Relaxed structures: HfTi4Te10

In HfTi4Te10, one Te atom in 30 (site 5 of 5) was replaced by S, As or Se. All runs used one cell of 45 atoms, in which the atoms and the lattice relaxed.

HfTi4Te10 (P-3m1), relaxed in rVV10:
{"group": "P-3m1", "cell": {"a": 3.873, "c": 33.061}, "sites": [["Hf", "1a", 0, 0, 0], ["Te", "2d", "1/3", "2/3", 0.0556], ["Te", "2d", "1/3", "2/3", 0.2547], ["Te", "2d", "1/3", "2/3", 0.4525], ["Te", "2d", "1/3", "2/3", 0.6502], ["Te", "2d", "1/3", "2/3", 0.848], ["Ti", "2c", 0, 0, 0.2033], ["Ti", "2c", 0, 0, 0.4011]]}

HfTi4Te10 (P-3m1), relaxed in r2SCAN+rVV10:
{"group": "P-3m1", "cell": {"a": 3.832, "c": 32.946}, "sites": [["Hf", "1a", 0, 0, 0], ["Te", "2d", "1/3", "2/3", 0.0548], ["Te", "2d", "1/3", "2/3", 0.2541], ["Te", "2d", "1/3", "2/3", 0.4519], ["Te", "2d", "1/3", "2/3", 0.6496], ["Te", "2d", "1/3", "2/3", 0.8474], ["Ti", "2c", 0, 0, 0.2033], ["Ti", "2c", 0, 0, 0.4012]]}

S substituting for Te (site 5 of 5) in HfTi4Te10 (P-3m1), 1 in 30, relaxed in r2SCAN+D3(BJ):
{"group": "P31m", "cell": {"a": 6.603, "c": 32.765}, "sites": [["Hf", "3c", 0, 0.6662, 0.9987], ["S", "1a", 0, 0, 0.8371], ["Te", "1a", 0, 0, 0.054], ["Te", "1a", 0, 0, 0.2541], ["Te", "1a", 0, 0, 0.4525], ["Te", "1a", 0, 0, 0.651], ["Te", "2b", "1/3", "2/3", 0.0541], ["Te", "2b", "1/3", "2/3", 0.2541], ["Te", "2b", "1/3", "2/3", 0.4526], ["Te", "2b", "1/3", "2/3", 0.6506], ["Te", "2b", "1/3", "2/3", 0.8489], ["Te", "3c", 0, 0.3324, 0.9434], ["Te", "3c", 0, 0.3333, 0.1518], ["Te", "3c", 0, 0.3333, 0.3503], ["Te", "3c", 0, 0.3334, 0.5485], ["Te", "3c", 0, 0.3425, 0.7474], ["Ti", "3c", 0, 0.6666, 0.203], ["Ti", "3c", 0, 0.6667, 0.4014], ["Ti", "3c", 0, 0.6669, 0.5997], ["Ti", "3c", 0, 0.6845, 0.7996]]}

S substituting for Te (site 5 of 5) in HfTi4Te10 (P-3m1), 1 in 30, relaxed in rVV10:
{"group": "P31m", "cell": {"a": 6.685, "c": 33.001}, "sites": [["Hf", "3c", 0, 0.6661, 0.9986], ["S", "1a", 0, 0, 0.8375], ["Te", "1a", 0, 0, 0.0545], ["Te", "1a", 0, 0, 0.2544], ["Te", "1a", 0, 0, 0.453], ["Te", "1a", 0, 0, 0.6516], ["Te", "2b", "1/3", "2/3", 0.0545], ["Te", "2b", "1/3", "2/3", 0.2544], ["Te", "2b", "1/3", "2/3", 0.453], ["Te", "2b", "1/3", "2/3", 0.6512], ["Te", "2b", "1/3", "2/3", 0.8492], ["Te", "3c", 0, 0.3322, 0.9426], ["Te", "3c", 0, 0.3333, 0.1512], ["Te", "3c", 0, 0.3333, 0.3498], ["Te", "3c", 0, 0.3335, 0.5482], ["Te", "3c", 0, 0.3427, 0.7471], ["Ti", "3c", 0, 0.6667, 0.2028], ["Ti", "3c", 0, 0.6667, 0.4014], ["Ti", "3c", 0, 0.667, 0.5999], ["Ti", "3c", 0, 0.686, 0.7999]]}

As substituting for Te (site 5 of 5) in HfTi4Te10 (P-3m1), 1 in 30, relaxed in r2SCAN+D3(BJ):
{"group": "P31m", "cell": {"a": 6.615, "c": 32.604}, "sites": [["As", "1a", 0, 0, 0.8421], ["Hf", "3c", 0, 0.6662, 0.9975], ["Te", "1a", 0, 0, 0.0529], ["Te", "1a", 0, 0, 0.2538], ["Te", "1a", 0, 0, 0.4531], ["Te", "1a", 0, 0, 0.6521], ["Te", "2b", "1/3", "2/3", 0.053], ["Te", "2b", "1/3", "2/3", 0.2538], ["Te", "2b", "1/3", "2/3", 0.4531], ["Te", "2b", "1/3", "2/3", 0.6518], ["Te", "2b", "1/3", "2/3", 0.8485], ["Te", "3c", 0, 0.3321, 0.9419], ["Te", "3c", 0, 0.3333, 0.1511], ["Te", "3c", 0, 0.3333, 0.3505], ["Te", "3c", 0, 0.3334, 0.5494], ["Te", "3c", 0, 0.3406, 0.7473], ["Ti", "3c", 0, 0.6666, 0.4017], ["Ti", "3c", 0, 0.6666, 0.2025], ["Ti", "3c", 0, 0.6669, 0.6006], ["Ti", "3c", 0, 0.6832, 0.7995]]}

As substituting for Te (site 5 of 5) in HfTi4Te10 (P-3m1), 1 in 30, relaxed in rVV10:
{"group": "P31m", "cell": {"a": 6.696, "c": 32.906}, "sites": [["As", "1a", 0, 0, 0.8428], ["Hf", "3c", 0, 0.6661, 0.9978], ["Te", "1a", 0, 0, 0.0537], ["Te", "1a", 0, 0, 0.2542], ["Te", "1a", 0, 0, 0.4533], ["Te", "1a", 0, 0, 0.6522], ["Te", "2b", "1/3", "2/3", 0.0538], ["Te", "2b", "1/3", "2/3", 0.2542], ["Te", "2b", "1/3", "2/3", 0.4533], ["Te", "2b", "1/3", "2/3", 0.6519], ["Te", "2b", "1/3", "2/3", 0.8489], ["Te", "3c", 0, 0.3319, 0.9417], ["Te", "3c", 0, 0.3333, 0.1507], ["Te", "3c", 0, 0.3333, 0.35], ["Te", "3c", 0, 0.3335, 0.5488], ["Te", "3c", 0, 0.3403, 0.7469], ["Ti", "3c", 0, 0.6667, 0.2024], ["Ti", "3c", 0, 0.6667, 0.4015], ["Ti", "3c", 0, 0.667, 0.6004], ["Ti", "3c", 0, 0.6837, 0.7996]]}

Se substituting for Te (site 5 of 5) in HfTi4Te10 (P-3m1), 1 in 30, relaxed in r2SCAN+D3(BJ):
{"group": "P31m", "cell": {"a": 6.611, "c": 32.757}, "sites": [["Hf", "3c", 0, 0.6663, 0.9989], ["Se", "1a", 0, 0, 0.8417], ["Te", "1a", 0, 0, 0.0541], ["Te", "1a", 0, 0, 0.2541], ["Te", "1a", 0, 0, 0.4525], ["Te", "1a", 0, 0, 0.6507], ["Te", "2b", "1/3", "2/3", 0.0541], ["Te", "2b", "1/3", "2/3", 0.2541], ["Te", "2b", "1/3", "2/3", 0.4524], ["Te", "2b", "1/3", "2/3", 0.6505], ["Te", "2b", "1/3", "2/3", 0.8487], ["Te", "3c", 0, 0.3326, 0.9436], ["Te", "3c", 0, 0.3333, 0.1518], ["Te", "3c", 0, 0.3333, 0.3503], ["Te", "3c", 0, 0.3334, 0.5484], ["Te", "3c", 0, 0.3389, 0.7469], ["Ti", "3c", 0, 0.6667, 0.203], ["Ti", "3c", 0, 0.6667, 0.4013], ["Ti", "3c", 0, 0.6669, 0.5995], ["Ti", "3c", 0, 0.6771, 0.7988]]}

Se substituting for Te (site 5 of 5) in HfTi4Te10 (P-3m1), 1 in 30, relaxed in rVV10:
{"group": "P31m", "cell": {"a": 6.693, "c": 32.995}, "sites": [["Hf", "3c", 0, 0.6662, 0.9988], ["Se", "1a", 0, 0, 0.8424], ["Te", "1a", 0, 0, 0.0546], ["Te", "1a", 0, 0, 0.2544], ["Te", "1a", 0, 0, 0.4529], ["Te", "1a", 0, 0, 0.6513], ["Te", "2b", "1/3", "2/3", 0.0547], ["Te", "2b", "1/3", "2/3", 0.2544], ["Te", "2b", "1/3", "2/3", 0.4529], ["Te", "2b", "1/3", "2/3", 0.651], ["Te", "2b", "1/3", "2/3", 0.8491], ["Te", "3c", 0, 0.3324, 0.9429], ["Te", "3c", 0, 0.3333, 0.1513], ["Te", "3c", 0, 0.3333, 0.3498], ["Te", "3c", 0, 0.3334, 0.548], ["Te", "3c", 0, 0.3389, 0.7466], ["Ti", "3c", 0, 0.6667, 0.2028], ["Ti", "3c", 0, 0.6667, 0.4013], ["Ti", "3c", 0, 0.6669, 0.5996], ["Ti", "3c", 0, 0.6777, 0.7989]]}

Se substituting for Te (site 5 of 5) in HfTi4Te10 (P-3m1), 1 in 30, relaxed in r2SCAN+rVV10:
{"group": "P31m", "cell": {"a": 6.623, "c": 32.897}, "sites": [["Hf", "3c", 0, 0.6663, 0.9989], ["Se", "1a", 0, 0, 0.8416], ["Te", "1a", 0, 0, 0.0539], ["Te", "1a", 0, 0, 0.2538], ["Te", "1a", 0, 0, 0.4522], ["Te", "1a", 0, 0, 0.6505], ["Te", "2b", "1/3", "2/3", 0.0539], ["Te", "2b", "1/3", "2/3", 0.2538], ["Te", "2b", "1/3", "2/3", 0.4522], ["Te", "2b", "1/3", "2/3", 0.6503], ["Te", "2b", "1/3", "2/3", 0.8487], ["Te", "3c", 0, 0.3326, 0.9439], ["Te", "3c", 0, 0.3333, 0.1519], ["Te", "3c", 0, 0.3333, 0.3504], ["Te", "3c", 0, 0.3334, 0.5485], ["Te", "3c", 0, 0.3389, 0.7472], ["Ti", "3c", 0, 0.6667, 0.2028], ["Ti", "3c", 0, 0.6667, 0.4013], ["Ti", "3c", 0, 0.6668, 0.5995], ["Ti", "3c", 0, 0.6771, 0.7989]]}
